Relaxed structures: Sn(100) on Al-ended Ti3AlC2(0001) (312 MAX structure)

The metal film is strained to fit the substrate, and the learned potential PET-MAD placed it. DFT then relaxed the substrate's upper half and the film's two nearest planes, with the rest of the film rigid.

The substrate's slab alone (24 Al, 48 C and 72 Ti atoms), relaxed in r2SCAN+rVV10:
144
Lattice="-3.0639 -5.3069 0 13.7876 -7.9603 0 0 0 38.5124" pbc="T T F"
Ti 10.724 -11.498 5.5
Ti 6.128 -8.845 5.5
Ti 9.192 -8.845 5.5
Ti 12.256 -8.845 5.5
Ti 1.532 -6.191 5.5
Ti 4.596 -6.191 5.5
Ti 7.66 -6.191 5.5
Ti 10.724 -6.191 5.5
Ti 0 -3.538 5.5
Ti 3.064 -3.538 5.5
Ti 6.128 -3.538 5.5
Ti 1.532 -0.884 5.5
C 7.66 -9.729 6.523
C 10.724 -9.729 6.523
C 3.064 -7.076 6.523
C 6.128 -7.076 6.523
C 9.192 -7.076 6.523
C 12.256 -7.076 6.523
C -1.532 -4.423 6.523
C 1.532 -4.423 6.523
C 4.596 -4.423 6.523
C 7.66 -4.422 6.523
C 0 -1.769 6.523
C 3.064 -1.769 6.523
Ti 9.192 -10.614 7.852
Ti 4.596 -7.961 7.852
Ti 7.66 -7.961 7.852
Ti 10.724 -7.961 7.852
Ti 0 -5.307 7.852
Ti 3.064 -5.307 7.852
Ti 6.128 -5.307 7.852
Ti 9.192 -5.307 7.852
Ti -1.532 -2.654 7.852
Ti 1.532 -2.654 7.852
Ti 4.596 -2.654 7.852
Ti 0 0 7.852
C 10.723 -11.499 9.13
C 6.128 -8.845 9.13
C 9.192 -8.845 9.13
C 12.255 -8.845 9.13
C 1.532 -6.192 9.13
C 4.596 -6.192 9.13
C 7.66 -6.192 9.13
C 10.723 -6.192 9.13
C 0 -3.538 9.13
C 3.064 -3.538 9.13
C 6.128 -3.538 9.13
C 1.532 -0.885 9.13
Ti 7.659 -9.73 10.205
Ti 10.723 -9.73 10.205
Ti 3.064 -7.076 10.205
Ti 6.127 -7.076 10.205
Ti 9.191 -7.076 10.205
Ti 12.255 -7.076 10.205
Ti -1.532 -4.423 10.205
Ti 1.532 -4.423 10.205
Ti 4.595 -4.423 10.205
Ti 7.659 -4.423 10.205
Ti 0 -1.769 10.205
Ti 3.064 -1.769 10.205
Al 9.192 -10.614 12.492
Al 4.596 -7.96 12.492
Al 7.66 -7.96 12.492
Al 10.724 -7.96 12.492
Al 0 -5.307 12.492
Al 3.064 -5.307 12.492
Al 6.128 -5.307 12.492
Al 9.192 -5.307 12.492
Al -1.532 -2.653 12.492
Al 1.532 -2.653 12.492
Al 4.596 -2.653 12.492
Al 0 0 12.492
Ti 7.66 -9.729 14.775
Ti 10.724 -9.729 14.775
Ti 3.064 -7.076 14.775
Ti 6.128 -7.076 14.775
Ti 9.192 -7.076 14.775
Ti 12.256 -7.076 14.775
Ti -1.532 -4.423 14.775
Ti 1.532 -4.423 14.775
Ti 4.596 -4.423 14.775
Ti 7.66 -4.423 14.775
Ti 0 -1.769 14.775
Ti 3.064 -1.769 14.775
C 10.723 -11.498 15.848
C 6.128 -8.845 15.848
C 9.192 -8.845 15.848
C 12.255 -8.845 15.848
C 1.532 -6.191 15.848
C 4.596 -6.191 15.848
C 7.66 -6.191 15.848
C 10.723 -6.191 15.848
C 0 -3.538 15.848
C 3.064 -3.538 15.848
C 6.128 -3.538 15.848
C 1.532 -0.884 15.848
Ti 9.192 -10.614 17.145
Ti 4.596 -7.96 17.145
Ti 7.66 -7.96 17.145
Ti 10.724 -7.96 17.145
Ti 0 -5.307 17.145
Ti 3.064 -5.307 17.145
Ti 6.128 -5.307 17.145
Ti 9.192 -5.307 17.145
Ti -1.532 -2.653 17.145
Ti 1.532 -2.653 17.145
Ti 4.596 -2.653 17.145
Ti 0 0 17.145
C 7.66 -9.729 18.424
C 10.724 -9.729 18.424
C 3.064 -7.076 18.424
C 6.128 -7.076 18.424
C 9.192 -7.076 18.424
C 12.256 -7.076 18.424
C -1.532 -4.423 18.424
C 1.532 -4.422 18.424
C 4.596 -4.423 18.424
C 7.66 -4.423 18.424
C 0 -1.769 18.424
C 3.064 -1.769 18.424
Ti 10.723 -11.498 19.513
Ti 6.128 -8.845 19.513
Ti 9.192 -8.845 19.513
Ti 12.255 -8.845 19.513
Ti 1.532 -6.191 19.513
Ti 4.596 -6.191 19.513
Ti 7.66 -6.191 19.513
Ti 10.723 -6.191 19.513
Ti 0 -3.538 19.513
Ti 3.064 -3.538 19.513
Ti 6.128 -3.538 19.513
Ti 1.532 -0.884 19.513
Al 9.191 -10.614 21.748
Al 4.596 -7.96 21.748
Al 7.659 -7.96 21.748
Al 10.723 -7.96 21.748
Al 0 -5.307 21.748
Al 3.064 -5.307 21.748
Al 6.127 -5.307 21.748
Al 9.191 -5.307 21.748
Al -1.532 -2.653 21.748
Al 1.532 -2.653 21.748
Al 4.596 -2.653 21.748
Al 0 0 21.748

The strained film alone (40 Sn atoms), relaxed in r2SCAN+rVV10:
40
Lattice="-3.0639 -5.3069 0 13.7876 -7.9603 0 0 0 38.5124" pbc="T T F"
Sn 9.346 -12.452 24.363
Sn 6.589 -10.86 24.363
Sn 11.045 -9.896 24.361
Sn 3.831 -9.268 24.363
Sn 8.288 -8.304 24.361
Sn 1.073 -7.676 24.363
Sn 5.53 -6.712 24.361
Sn -1.684 -6.084 24.363
Sn 2.773 -5.12 24.361
Sn 0.015 -3.528 24.361
Sn 10.73 -13.252 27.002
Sn 7.972 -11.66 27.002
Sn 5.215 -10.068 27.002
Sn 9.668 -9.101 27.001
Sn 2.457 -8.475 27.002
Sn 6.911 -7.509 27.001
Sn -0.3 -6.884 27.002
Sn 4.153 -5.917 27.001
Sn 1.396 -4.325 27.001
Sn -1.362 -2.733 27.001
Sn 9.779 -12.702 29.915
Sn 7.021 -11.11 29.915
Sn 10.621 -9.65 29.915
Sn 4.264 -9.518 29.915
Sn 7.864 -8.058 29.915
Sn 1.506 -7.926 29.915
Sn 5.106 -6.466 29.915
Sn -1.251 -6.334 29.915
Sn 2.349 -4.874 29.915
Sn -0.409 -3.282 29.915
Sn 10.468 -13.1 32.849
Sn 7.71 -11.508 32.849
Sn 4.953 -9.916 32.849
Sn 9.932 -9.252 32.849
Sn 2.195 -8.324 32.849
Sn 7.174 -7.66 32.849
Sn -0.562 -6.732 32.849
Sn 4.417 -6.068 32.849
Sn 1.659 -4.476 32.849
Sn -1.098 -2.884 32.849
